Relaxed crystal structures

Bi24NbAs7S48 (P1), relaxed in r2SCAN+rVV10:
{"group": "P1", "cell": {"a": 12.398, "b": 13.541, "c": 16.116, "alpha": 58.67, "beta": 67.55, "gamma": 65.36}, "sites": [["Bi", "1a", 0.0409, 0.9589, 0.6659], ["Bi", "1a", 0.1585, 0.0149, 0.1061], ["Bi", "1a", 0.9856, 0.5334, 0.5996], ["Bi", "1a", 0.2197, 0.3932, 0.1681], ["Bi", "1a", 0.1857, 0.3222, 0.8714], ["Bi", "1a", -0.0158, 0.6396, 0.901], ["Bi", "1a", 0.5159, 0.938, 0.1539], ["Bi", "1a", 0.68, 0.0144, 0.6045], ["Bi", "1a", 0.4738, 0.5628, 0.081], ["Bi", "1a", 0.7115, 0.39, 0.6812], ["Bi", "1a", 0.6776, 0.3233, 0.3722], ["Bi", "1a", 0.495, 0.634, 0.3987], ["Bi", "1a", 0.2939, 0.9428, 0.4156], ["Bi", "1a", 0.4092, 0.0105, 0.8736], ["Bi", "1a", 0.2567, 0.5362, 0.3509], ["Bi", "1a", 0.4487, 0.4005, 0.9347], ["Bi", "1a", 0.4436, 0.313, 0.6289], ["Bi", "1a", 0.2408, 0.6364, 0.6514], ["Bi", "1a", 0.7472, 0.9429, 0.9002], ["Bi", "1a", 0.9589, -0.0184, 0.3876], ["Bi", "1a", 0.7478, 0.5495, 0.8391], ["Bi", "1a", -0.0506, 0.3867, 0.4342], ["Bi", "1a", 0.9361, 0.3176, 0.1233], ["Bi", "1a", 0.7367, 0.6325, 0.1482], ["Nb", "1a", 0.5683, 0.1993, 0.1962], ["As", "1a", 0.6693, 0.7821, 0.5596], ["As", "1a", 0.0118, 0.1214, 0.7481], ["As", "1a", 0.1413, 0.7766, 0.076], ["As", "1a", 0.7775, 0.1909, 0.9543], ["As", "1a", 0.9304, 0.7303, 0.3145], ["As", "1a", 0.2699, 0.1978, 0.4512], ["As", "1a", 0.4373, 0.7477, 0.7972], ["S", "1a", 0.7157, 0.9538, 0.4486], ["S", "1a", 0.5091, 0.0444, 0.3301], ["S", "1a", 0.1785, 0.7501, 0.7684], ["S", "1a", 0.0042, 0.2034, 1.0037], ["S", "1a", 0.3087, 0.5817, 1.0053], ["S", "1a", 0.867, 0.3774, 0.7635], ["S", "1a", 0.0326, 0.5327, 0.7681], ["S", "1a", 0.129, 0.4121, 0.0172], ["S", "1a", 0.3959, 0.2276, 0.1229], ["S", "1a", 0.8206, 0.7155, 0.6435], ["S", "1a", 0.3459, 0.1121, 0.9934], ["S", "1a", 0.8396, 0.8438, 0.7788], ["S", "1a", 0.1877, 0.945, 0.9522], ["S", "1a", 0.9119, 0.0345, 0.9091], ["S", "1a", 0.672, 0.7525, 0.2626], ["S", "1a", 0.5078, 0.1969, 0.5152], ["S", "1a", 0.8282, 0.5472, 0.5159], ["S", "1a", 0.3968, 0.3704, 0.2427], ["S", "1a", 0.5152, 0.5365, 0.2767], ["S", "1a", 0.6531, 0.4118, 0.501], ["S", "1a", 0.8678, 0.1979, 0.6578], ["S", "1a", 0.288, 0.7206, 0.1583], ["S", "1a", 0.8577, 0.1248, 0.4764], ["S", "1a", 0.3386, 0.8466, 0.2836], ["S", "1a", -0.021, 0.8802, 0.1624], ["S", "1a", 0.7023, 0.0684, 0.1141], ["S", "1a", 0.4273, 0.7413, 0.5292], ["S", "1a", 0.2629, 0.2017, 0.7548], ["S", "1a", 0.5583, 0.5837, 0.7658], ["S", "1a", 0.1357, 0.3388, 0.5132], ["S", "1a", 0.2931, 0.5272, 0.5147], ["S", "1a", 0.381, 0.429, 0.7593], ["S", "1a", 0.6285, 0.2223, 0.8853], ["S", "1a", 0.0606, 0.7122, 0.3943], ["S", "1a", 0.598, 0.106, 0.7472], ["S", "1a", 0.102, 0.8568, 0.5146], ["S", "1a", 0.5125, 0.8848, 0.6433], ["S", "1a", 0.2561, 0.0138, 0.5718], ["S", "1a", 0.9024, 0.7512, 0.023], ["S", "1a", 0.7151, 0.2233, 0.2389], ["S", "1a", 0.0446, 0.5682, 0.2781], ["S", "1a", 0.6133, 0.3832, 0.0133], ["S", "1a", 0.792, 0.5383, 1.008], ["S", "1a", 0.88, 0.4202, 0.2584], ["S", "1a", 0.1459, 0.2206, 0.3658], ["S", "1a", 0.5552, 0.7366, 0.8807], ["S", "1a", 0.0989, 0.1162, 0.2344], ["S", "1a", 0.5639, 0.8374, 0.0344]]}

Bi24OsAs7S48 (P1), relaxed in r2SCAN+rVV10:
{"group": "P1", "cell": {"a": 12.21, "b": 13.738, "c": 16.324, "alpha": 57.45, "beta": 67.11, "gamma": 64.4}, "sites": [["Bi", "1a", 0.0409, 0.9589, 0.6659], ["Bi", "1a", 0.1689, 0.0257, 0.1209], ["Bi", "1a", 0.9931, 0.536, 0.6081], ["Bi", "1a", 0.2085, 0.4083, 0.1899], ["Bi", "1a", 0.1988, 0.3341, 0.8838], ["Bi", "1a", 0.0081, 0.6436, 0.9097], ["Bi", "1a", 0.5411, 0.964, 0.1509], ["Bi", "1a", 0.6805, 0.0236, 0.6209], ["Bi", "1a", 0.4799, 0.5592, 0.1145], ["Bi", "1a", 0.7123, 0.4, 0.6773], ["Bi", "1a", 0.6835, 0.3316, 0.3772], ["Bi", "1a", 0.505, 0.6552, 0.3995], ["Bi", "1a", 0.2968, 0.96, 0.4183], ["Bi", "1a", 0.4306, 0.022, 0.8886], ["Bi", "1a", 0.2489, 0.5581, 0.365], ["Bi", "1a", 0.4534, 0.3841, 0.9688], ["Bi", "1a", 0.4531, 0.3259, 0.6396], ["Bi", "1a", 0.2576, 0.641, 0.6574], ["Bi", "1a", 0.7928, 0.955, 0.9017], ["Bi", "1a", 0.9499, -0.0022, 0.3992], ["Bi", "1a", 0.759, 0.5539, 0.862], ["Bi", "1a", -0.0443, 0.4162, 0.4364], ["Bi", "1a", 0.9454, 0.3247, 0.1405], ["Bi", "1a", 0.7539, 0.6476, 0.1546], ["Os", "1a", 0.5485, 0.2243, 0.229], ["As", "1a", 0.6554, 0.7873, 0.5982], ["As", "1a", 0.0407, 0.1949, 0.7142], ["As", "1a", 0.1582, 0.8047, 0.0693], ["As", "1a", 0.767, 0.1704, 1.0264], ["As", "1a", 0.9289, 0.7589, 0.3127], ["As", "1a", 0.2968, 0.1839, 0.4649], ["As", "1a", 0.4399, 0.7386, 0.8283], ["S", "1a", 0.7091, 0.9546, 0.4782], ["S", "1a", 0.4712, 0.0904, 0.3777], ["S", "1a", 0.1974, 0.7555, 0.7662], ["S", "1a", 0.0114, 0.2231, 1.0202], ["S", "1a", 0.3297, 0.5666, 1.0248], ["S", "1a", 0.9126, 0.341, 0.772], ["S", "1a", 0.0464, 0.5437, 0.7793], ["S", "1a", 0.1498, 0.4128, 0.0336], ["S", "1a", 0.399, 0.2287, 0.1661], ["S", "1a", 0.8142, 0.72, 0.6749], ["S", "1a", 0.3608, 0.12, 1.0089], ["S", "1a", 0.8495, 0.8482, 0.7917], ["S", "1a", 0.187, 0.9867, 0.9608], ["S", "1a", 1.0289, 0.0054, 0.8224], ["S", "1a", 0.6952, 0.761, 0.2644], ["S", "1a", 0.5077, 0.2113, 0.5298], ["S", "1a", 0.8096, 0.5741, 0.537], ["S", "1a", 0.3857, 0.3842, 0.2699], ["S", "1a", 0.5373, 0.5532, 0.2734], ["S", "1a", 0.6578, 0.4277, 0.521], ["S", "1a", 0.8999, 0.23, 0.6332], ["S", "1a", 0.31, 0.74, 0.1523], ["S", "1a", 0.8617, 0.1283, 0.4951], ["S", "1a", 0.3576, 0.8675, 0.2815], ["S", "1a", -0.0109, 0.9008, 0.1565], ["S", "1a", 0.6922, 0.0624, 0.1897], ["S", "1a", 0.4443, 0.7534, 0.5235], ["S", "1a", 0.2711, 0.216, 0.7722], ["S", "1a", 0.562, 0.5762, 0.7959], ["S", "1a", 0.1318, 0.3952, 0.5148], ["S", "1a", 0.3038, 0.5462, 0.5176], ["S", "1a", 0.4025, 0.4334, 0.7709], ["S", "1a", 0.6448, 0.1825, 0.9447], ["S", "1a", 0.0546, 0.7399, 0.398], ["S", "1a", 0.6158, 0.1253, 0.7568], ["S", "1a", 0.1029, 0.8635, 0.5271], ["S", "1a", 0.4992, 0.8925, 0.681], ["S", "1a", 0.2706, -0.0007, 0.5767], ["S", "1a", 0.937, 0.7571, 0.0269], ["S", "1a", 0.7218, 0.2257, 0.2682], ["S", "1a", 0.0509, 0.601, 0.2757], ["S", "1a", 0.637, 0.3445, 0.0491], ["S", "1a", 0.8083, 0.5494, 1.0161], ["S", "1a", 0.8915, 0.4276, 0.2733], ["S", "1a", 0.1411, 0.239, 0.3883], ["S", "1a", 0.5724, 0.7229, 0.9057], ["S", "1a", 0.1068, 0.1218, 0.2536], ["S", "1a", 0.5968, 0.8611, 0.0322]]}

Bi24OsAs7S48 (P1), relaxed in r2SCAN+rVV10:
{"group": "P1", "cell": {"a": 12.09, "b": 14.039, "c": 16.475, "alpha": 56.4, "beta": 66.12, "gamma": 63.7}, "sites": [["Bi", "1a", 0.0409, 0.9589, 0.6659], ["Bi", "1a", 0.1445, 0.0364, 0.1276], ["Bi", "1a", 0.9703, 0.5601, 0.604], ["Bi", "1a", 0.1903, 0.4116, 0.2009], ["Bi", "1a", 0.179, 0.344, 0.8895], ["Bi", "1a", -0.0066, 0.6445, 0.9139], ["Bi", "1a", 0.5248, 0.961, 0.1528], ["Bi", "1a", 0.6657, 0.0379, 0.6301], ["Bi", "1a", 0.4631, 0.575, 0.1121], ["Bi", "1a", 0.7002, 0.4052, 0.7101], ["Bi", "1a", 0.6713, 0.3453, 0.3886], ["Bi", "1a", 0.4948, 0.6542, 0.4014], ["Bi", "1a", 0.288, 0.9611, 0.4144], ["Bi", "1a", 0.4104, 0.0324, 0.8921], ["Bi", "1a", 0.2334, 0.5595, 0.3729], ["Bi", "1a", 0.4249, 0.4114, 0.9677], ["Bi", "1a", 0.4418, 0.3363, 0.6457], ["Bi", "1a", 0.2461, 0.6446, 0.6576], ["Bi", "1a", 0.7926, 0.9555, 0.9059], ["Bi", "1a", 0.9334, 0.0108, 0.4046], ["Bi", "1a", 0.7394, 0.577, 0.8495], ["Bi", "1a", -0.0646, 0.4197, 0.4586], ["Bi", "1a", 0.92, 0.337, 0.1463], ["Bi", "1a", 0.7448, 0.6486, 0.1581], ["Os", "1a", 0.5418, 0.2374, 0.2224], ["As", "1a", 0.6193, 0.8257, 0.5976], ["As", "1a", 0.0317, 0.1722, 0.743], ["As", "1a", 0.1387, 0.8178, 0.0725], ["As", "1a", 0.7515, 0.2025, 1.009], ["As", "1a", 0.9079, 0.7616, 0.3205], ["As", "1a", 0.2924, 0.1786, 0.4693], ["As", "1a", 0.4072, 0.7656, 0.8376], ["S", "1a", 0.678, 0.9897, 0.48], ["S", "1a", 0.4643, 0.0988, 0.3705], ["S", "1a", 0.1917, 0.7509, 0.7657], ["S", "1a", -0.0133, 0.2366, 1.0272], ["S", "1a", 0.3045, 0.5817, 1.0319], ["S", "1a", 0.8576, 0.4012, 0.7841], ["S", "1a", 0.0243, 0.5557, 0.783], ["S", "1a", 0.1379, 0.4224, 0.0346], ["S", "1a", 0.382, 0.2446, 0.1623], ["S", "1a", 0.7914, 0.7493, 0.6651], ["S", "1a", 0.3401, 0.126, 1.0143], ["S", "1a", 0.835, 0.8608, 0.7956], ["S", "1a", 0.1606, 1.0018, 0.9666], ["S", "1a", 1.0509, -0.0218, 0.8185], ["S", "1a", 0.6823, 0.7667, 0.2658], ["S", "1a", 0.4915, 0.2287, 0.5372], ["S", "1a", 0.7886, 0.5829, 0.5401], ["S", "1a", 0.3727, 0.3898, 0.2733], ["S", "1a", 0.5209, 0.5569, 0.2789], ["S", "1a", 0.6522, 0.434, 0.5129], ["S", "1a", 0.8788, 0.2322, 0.6639], ["S", "1a", 0.2908, 0.7475, 0.1579], ["S", "1a", 0.8549, 0.1368, 0.4991], ["S", "1a", 0.3409, 0.8703, 0.2777], ["S", "1a", -0.0353, 0.905, 0.1626], ["S", "1a", 0.675, 0.0886, 0.175], ["S", "1a", 0.4358, 0.7535, 0.5211], ["S", "1a", 0.2531, 0.2319, 0.7761], ["S", "1a", 0.5322, 0.6104, 0.7966], ["S", "1a", 0.1143, 0.3977, 0.5318], ["S", "1a", 0.2872, 0.5512, 0.5216], ["S", "1a", 0.3869, 0.4415, 0.7771], ["S", "1a", 0.6262, 0.2188, 0.9281], ["S", "1a", 0.0408, 0.7471, 0.3979], ["S", "1a", 0.601, 0.1322, 0.7633], ["S", "1a", 0.0938, 0.8678, 0.5256], ["S", "1a", 0.4723, 0.9225, 0.6908], ["S", "1a", 0.2776, -0.0117, 0.5702], ["S", "1a", 0.9311, 0.7545, 0.0304], ["S", "1a", 0.7014, 0.2434, 0.2673], ["S", "1a", 0.0299, 0.6028, 0.2889], ["S", "1a", 0.6217, 0.3662, 0.042], ["S", "1a", 0.7868, 0.5584, 1.0245], ["S", "1a", 0.8859, 0.4361, 0.2743], ["S", "1a", 0.128, 0.2412, 0.3997], ["S", "1a", 0.5387, 0.7485, 0.913], ["S", "1a", 0.0924, 0.1306, 0.257], ["S", "1a", 0.5873, 0.8706, 0.0304]]}

Bi24PdAs7S48 (P1), relaxed in r2SCAN+rVV10:
{"group": "P1", "cell": {"a": 16.362, "b": 13.877, "c": 12.342, "alpha": 63.41, "beta": 65.74, "gamma": 56.76}, "sites": [["Bi", "1a", 0.0409, 0.9589, 0.6659], ["Bi", "1a", 0.25, 0.0447, 0.0674], ["Bi", "1a", 0.9832, 0.5723, 0.6331], ["Bi", "1a", 0.3363, 0.4086, 0.0845], ["Bi", "1a", 0.2656, 0.3487, 0.8405], ["Bi", "1a", 0.0334, 0.6556, 0.8975], ["Bi", "1a", 0.5294, 0.9739, 0.1788], ["Bi", "1a", 0.7663, 0.034, 0.5574], ["Bi", "1a", 0.4823, 0.5815, 0.1303], ["Bi", "1a", 0.8248, 0.4262, 0.5917], ["Bi", "1a", 0.7639, 0.3501, 0.3378], ["Bi", "1a", 0.5322, 0.6614, 0.3936], ["Bi", "1a", 0.2764, 0.9694, 0.4278], ["Bi", "1a", 0.5145, 0.0456, 0.8156], ["Bi", "1a", 0.2301, 0.5687, 0.3875], ["Bi", "1a", 0.5605, 0.4354, 0.8467], ["Bi", "1a", 0.5192, 0.3479, 0.5829], ["Bi", "1a", 0.2859, 0.656, 0.6416], ["Bi", "1a", 0.7876, 0.9694, 0.9203], ["Bi", "1a", 1.0048, 0.0368, 0.3019], ["Bi", "1a", 0.7413, 0.5729, 0.8881], ["Bi", "1a", 0.0917, 0.4245, 0.3532], ["Bi", "1a", 1.0134, 0.3491, 0.0944], ["Bi", "1a", 0.7824, 0.6595, 0.1527], ["Pd", "1a", 0.6003, 0.2363, 0.1712], ["As", "1a", 0.6736, 0.7879, 0.5802], ["As", "1a", 0.0713, 0.1623, 0.7227], ["As", "1a", 0.217, 0.8262, 0.0293], ["As", "1a", 0.8315, 0.2157, 0.9348], ["As", "1a", 0.968, 0.784, 0.3046], ["As", "1a", 0.3999, 0.1993, 0.4039], ["As", "1a", 0.4565, 0.789, 0.8053], ["S", "1a", 0.8485, 0.9577, 0.3394], ["S", "1a", 0.56, 0.0791, 0.3279], ["S", "1a", 0.1458, 0.7628, 0.8291], ["S", "1a", 0.1508, 0.2425, 0.9046], ["S", "1a", 0.3972, 0.5882, 0.9778], ["S", "1a", 0.8993, 0.4199, 0.7568], ["S", "1a", 0.1535, 0.5588, 0.6874], ["S", "1a", 0.1481, 0.4421, 0.0527], ["S", "1a", 0.5352, 0.2478, 0.0127], ["S", "1a", 0.7571, 0.7687, 0.7049], ["S", "1a", 0.3898, 0.1373, 0.9984], ["S", "1a", 0.908, 0.864, 0.7386], ["S", "1a", 0.3057, 0.9344, 0.8758], ["S", "1a", 0.9764, 0.0547, 0.8711], ["S", "1a", 0.6467, 0.7769, 0.3295], ["S", "1a", 0.6503, 0.2322, 0.4019], ["S", "1a", 0.9179, 0.6256, 0.4314], ["S", "1a", 0.4304, 0.3621, 0.2642], ["S", "1a", 0.654, 0.5639, 0.1828], ["S", "1a", 0.648, 0.4464, 0.5431], ["S", "1a", 1.0116, 0.2414, 0.5491], ["S", "1a", 0.2845, 0.7557, 0.1946], ["S", "1a", 0.8805, 0.1321, 0.5011], ["S", "1a", 0.4138, 0.8739, 0.2334], ["S", "1a", 0.0984, 1.005, 0.0652], ["S", "1a", 0.7601, 0.0991, 0.0885], ["S", "1a", 0.3981, 0.7748, 0.575], ["S", "1a", 0.4019, 0.2337, 0.6589], ["S", "1a", 0.6543, 0.6183, 0.6942], ["S", "1a", 0.1494, 0.4005, 0.5375], ["S", "1a", 0.4059, 0.561, 0.4336], ["S", "1a", 0.399, 0.4488, 0.7942], ["S", "1a", 0.7645, 0.2658, 0.7739], ["S", "1a", 0.0517, 0.7482, 0.4375], ["S", "1a", 0.6366, 0.1387, 0.7487], ["S", "1a", 0.168, 0.8642, 0.4744], ["S", "1a", 0.5104, 0.925, 0.6461], ["S", "1a", 0.1955, -0.003, 0.6691], ["S", "1a", 0.8979, 0.7773, 0.0766], ["S", "1a", 0.8972, 0.2382, 0.1527], ["S", "1a", 0.1736, 0.5746, 0.2114], ["S", "1a", 0.6431, 0.3991, 0.0254], ["S", "1a", 0.8946, 0.5626, 0.9383], ["S", "1a", 0.8954, 0.4468, 0.3004], ["S", "1a", 0.3038, 0.2189, 0.2945], ["S", "1a", 0.5305, 0.7522, 0.9516], ["S", "1a", 0.1248, 0.1396, 0.257], ["S", "1a", 0.6582, 0.8809, -0.0073]]}

Bi24TcAs7S48 (P1), relaxed in r2SCAN+rVV10:
{"group": "P1", "cell": {"a": 13.898, "b": 13.381, "c": 13.852, "alpha": 62.79, "beta": 70.48, "gamma": 62.66}, "sites": [["Bi", "1a", 0.0409, 0.9589, 0.6659], ["Bi", "1a", 0.2262, 0.0277, 0.0929], ["Bi", "1a", 1.1108, 0.5458, 0.5065], ["Bi", "1a", 0.3873, 0.4147, 0.0274], ["Bi", "1a", 0.2427, 0.3342, 0.859], ["Bi", "1a", 0.0259, 0.6459, 0.9003], ["Bi", "1a", 0.5423, 0.9665, 0.1677], ["Bi", "1a", 0.7253, 0.0243, 0.5977], ["Bi", "1a", 0.6147, 0.5826, -0.0111], ["Bi", "1a", 0.9068, 0.3907, 0.5416], ["Bi", "1a", 0.7281, 0.3349, 0.3627], ["Bi", "1a", 0.5248, 0.6456, 0.401], ["Bi", "1a", 0.2796, 0.9619, 0.4102], ["Bi", "1a", 0.484, 0.0245, 0.8533], ["Bi", "1a", 0.3539, 0.5965, 0.2224], ["Bi", "1a", 0.6448, 0.3899, 0.7866], ["Bi", "1a", 0.4856, 0.3383, 0.6096], ["Bi", "1a", 0.2726, 0.6491, 0.6381], ["Bi", "1a", 0.8167, 0.9551, 0.9216], ["Bi", "1a", 0.9641, 0.027, 0.3147], ["Bi", "1a", 0.8772, 0.5465, 0.7464], ["Bi", "1a", 0.1404, 0.4079, 0.2701], ["Bi", "1a", 0.9789, 0.3426, 0.1015], ["Bi", "1a", 0.7741, 0.6464, 0.1564], ["Tc", "1a", 0.6849, 0.2334, 0.0961], ["As", "1a", 0.8009, 0.7511, 0.4591], ["As", "1a", 0.242, 0.1977, 0.5418], ["As", "1a", 0.3377, 0.784, -0.109], ["As", "1a", 0.9315, 0.1605, 0.8781], ["As", "1a", 1.0307, 0.7956, 0.2139], ["As", "1a", 0.4585, 0.2081, 0.3179], ["As", "1a", 0.5723, 0.7706, 0.6779], ["S", "1a", 0.8586, 0.8933, 0.3008], ["S", "1a", 0.6205, 0.088, 0.2508], ["S", "1a", 0.1808, 0.7556, 0.7896], ["S", "1a", 0.101, 0.2186, 0.9502], ["S", "1a", 0.47, 0.6091, 0.8742], ["S", "1a", 1.0276, 0.3676, 0.6652], ["S", "1a", 0.0994, 0.5427, 0.7356], ["S", "1a", 0.145, 0.4285, 0.0409], ["S", "1a", 0.5788, 0.2391, -0.0118], ["S", "1a", 0.9159, 0.7288, 0.5616], ["S", "1a", 0.391, 0.1278, 0.9987], ["S", "1a", 0.8922, 0.8629, 0.7536], ["S", "1a", 0.4076, 0.914, 0.7372], ["S", "1a", 1.0285, -0.0242, 0.8708], ["S", "1a", 0.6709, 0.7645, 0.3053], ["S", "1a", 0.5854, 0.2131, 0.4662], ["S", "1a", 0.9865, 0.5628, 0.3823], ["S", "1a", 0.5165, 0.4084, 0.1389], ["S", "1a", 0.5979, 0.5582, 0.2279], ["S", "1a", 0.6601, 0.4287, 0.5287], ["S", "1a", 1.1123, 0.2024, 0.4718], ["S", "1a", 0.4025, 0.7774, 0.0315], ["S", "1a", 0.8746, 0.1204, 0.4939], ["S", "1a", 0.3852, 0.8652, 0.2561], ["S", "1a", 0.0413, 0.9825, 0.12], ["S", "1a", 0.8198, 0.0846, 0.0363], ["S", "1a", 0.4129, 0.7676, 0.5493], ["S", "1a", 0.3424, 0.2153, 0.7174], ["S", "1a", 0.7488, 0.5544, 0.6336], ["S", "1a", 0.2631, 0.3745, 0.4121], ["S", "1a", 0.3583, 0.5432, 0.4706], ["S", "1a", 0.4087, 0.4424, 0.7737], ["S", "1a", 0.8287, 0.2133, 0.7471], ["S", "1a", 0.1545, 0.7389, 0.3214], ["S", "1a", 0.6341, 0.1215, 0.7535], ["S", "1a", 0.1284, 0.8659, 0.5013], ["S", "1a", 0.6423, 0.8964, 0.5146], ["S", "1a", 0.4008, 0.0676, 0.4741], ["S", "1a", 0.9301, 0.7489, 0.0595], ["S", "1a", 0.8133, 0.2293, 0.1992], ["S", "1a", 0.2267, 0.5841, 0.1288], ["S", "1a", 0.7415, 0.3902, -0.0723], ["S", "1a", 0.8468, 0.562, 0.9781], ["S", "1a", 0.9096, 0.4197, 0.2781], ["S", "1a", 0.3447, 0.2294, 0.2131], ["S", "1a", 0.6763, 0.7484, 0.7886], ["S", "1a", 0.1225, 0.1253, 0.2437], ["S", "1a", 0.6412, 0.871, 0.0143]]}

Bi24TaAs7S48 (P1), relaxed in r2SCAN+rVV10:
{"group": "P1", "cell": {"a": 12.335, "b": 13.547, "c": 16.11, "alpha": 56.66, "beta": 68.01, "gamma": 67.02}, "sites": [["Bi", "1a", 0.0409, 0.9589, 0.6659], ["Bi", "1a", 0.1711, 0.0168, 0.1445], ["Bi", "1a", 0.987, 0.5507, 0.6378], ["Bi", "1a", 0.2274, 0.3834, 0.2203], ["Bi", "1a", 0.2045, 0.3292, 0.9029], ["Bi", "1a", 0.0108, 0.6499, 0.9248], ["Bi", "1a", 0.5547, 0.9637, 0.1619], ["Bi", "1a", 0.6462, -0.0013, 0.6409], ["Bi", "1a", 0.4782, 0.5679, 0.1274], ["Bi", "1a", 0.7026, 0.4044, 0.7169], ["Bi", "1a", 0.6966, 0.329, 0.4047], ["Bi", "1a", 0.5213, 0.6453, 0.4222], ["Bi", "1a", 0.3227, 0.9609, 0.4169], ["Bi", "1a", 0.4281, 0.0177, 0.9088], ["Bi", "1a", 0.2499, 0.5373, 0.389], ["Bi", "1a", 0.4556, 0.409, 0.9732], ["Bi", "1a", 0.4597, 0.32, 0.6569], ["Bi", "1a", 0.2704, 0.6387, 0.6735], ["Bi", "1a", 0.7848, 0.9618, 0.9088], ["Bi", "1a", 0.959, -0.0072, 0.4271], ["Bi", "1a", 0.7298, 0.5837, 0.8736], ["Bi", "1a", -0.039, 0.3837, 0.4812], ["Bi", "1a", 0.9554, 0.3266, 0.1567], ["Bi", "1a", 0.7688, 0.6437, 0.1742], ["Ta", "1a", 0.5703, 0.2036, 0.2505], ["As", "1a", 0.6958, 0.8323, 0.5546], ["As", "1a", -0.001, 0.1912, 0.7931], ["As", "1a", 0.1446, 0.7789, 0.1213], ["As", "1a", 0.7776, 0.2127, 1.0012], ["As", "1a", 0.9256, 0.7454, 0.3579], ["As", "1a", 0.2405, 0.1587, 0.5988], ["As", "1a", 0.4155, 0.7674, 0.8418], ["S", "1a", 0.7996, 0.9032, 0.39], ["S", "1a", 0.5146, 0.0519, 0.4002], ["S", "1a", 0.1997, 0.7692, 0.7732], ["S", "1a", 0.0189, 0.2123, 1.0418], ["S", "1a", 0.3061, 0.5697, 1.0617], ["S", "1a", 0.8433, 0.4134, 0.805], ["S", "1a", 0.0583, 0.5423, 0.7931], ["S", "1a", 0.1514, 0.4191, 0.0524], ["S", "1a", 0.4183, 0.2189, 0.1732], ["S", "1a", 0.8434, 0.7522, 0.6448], ["S", "1a", 0.3618, 0.1168, 1.0298], ["S", "1a", 0.8562, 0.846, 0.8014], ["S", "1a", 0.1951, 0.9542, 0.998], ["S", "1a", 0.9177, 0.0649, 0.9573], ["S", "1a", 0.704, 0.7692, 0.279], ["S", "1a", 0.5123, 0.2114, 0.5372], ["S", "1a", 0.8367, 0.5523, 0.5479], ["S", "1a", 0.4111, 0.3654, 0.291], ["S", "1a", 0.5552, 0.5481, 0.2961], ["S", "1a", 0.6659, 0.4192, 0.5375], ["S", "1a", 0.869, 0.2104, 0.7101], ["S", "1a", 0.2995, 0.724, 0.1995], ["S", "1a", 0.8554, 0.1113, 0.5295], ["S", "1a", 0.3727, 0.864, 0.296], ["S", "1a", -0.0117, 0.8886, 0.1952], ["S", "1a", 0.7152, 0.081, 0.1693], ["S", "1a", 0.4497, 0.764, 0.5413], ["S", "1a", 0.2702, 0.2116, 0.7926], ["S", "1a", 0.5482, 0.6122, 0.7991], ["S", "1a", 0.1273, 0.3498, 0.5751], ["S", "1a", 0.32, 0.5415, 0.5384], ["S", "1a", 0.4099, 0.428, 0.7883], ["S", "1a", 0.6316, 0.2273, 0.9363], ["S", "1a", 0.079, 0.7142, 0.426], ["S", "1a", 0.6107, 0.1136, 0.7776], ["S", "1a", 0.1276, 0.8603, 0.5375], ["S", "1a", 0.4356, 0.9362, 0.6991], ["S", "1a", 0.1344, 0.0359, 0.7621], ["S", "1a", 0.9419, 0.7708, 0.0317], ["S", "1a", 0.7287, 0.2353, 0.2789], ["S", "1a", 0.0875, 0.5346, 0.3168], ["S", "1a", 0.6187, 0.4056, 0.0473], ["S", "1a", 0.8141, 0.5484, 1.0364], ["S", "1a", 0.9049, 0.426, 0.2918], ["S", "1a", 0.1613, 0.1559, 0.4946], ["S", "1a", 0.5464, 0.7597, 0.9169], ["S", "1a", 0.1098, 0.1218, 0.2811], ["S", "1a", 0.6047, 0.8575, 0.0477]]}
